Relaxed crystal structures

InGe2SbTe5 (P3m1), no spin, relaxed in r2SCAN+rVV10:
{"group": "P3m1", "cell": {"a": 4.222, "c": 17.356}, "sites": [["Te", "1a", 0, 0, 0], ["Sb", "1b", "1/3", "2/3", 0.1167], ["Te", "1c", "2/3", "1/3", 0.2166], ["Ge", "1a", 0, 0, 0.3409], ["Te", "1b", "1/3", "2/3", 0.4214], ["Te", "1c", "2/3", "1/3", 0.6044], ["In", "1a", 0, 0, 0.6906], ["Te", "1b", "1/3", "2/3", 0.8059], ["Ge", "1c", "2/3", "1/3", 0.903]]}
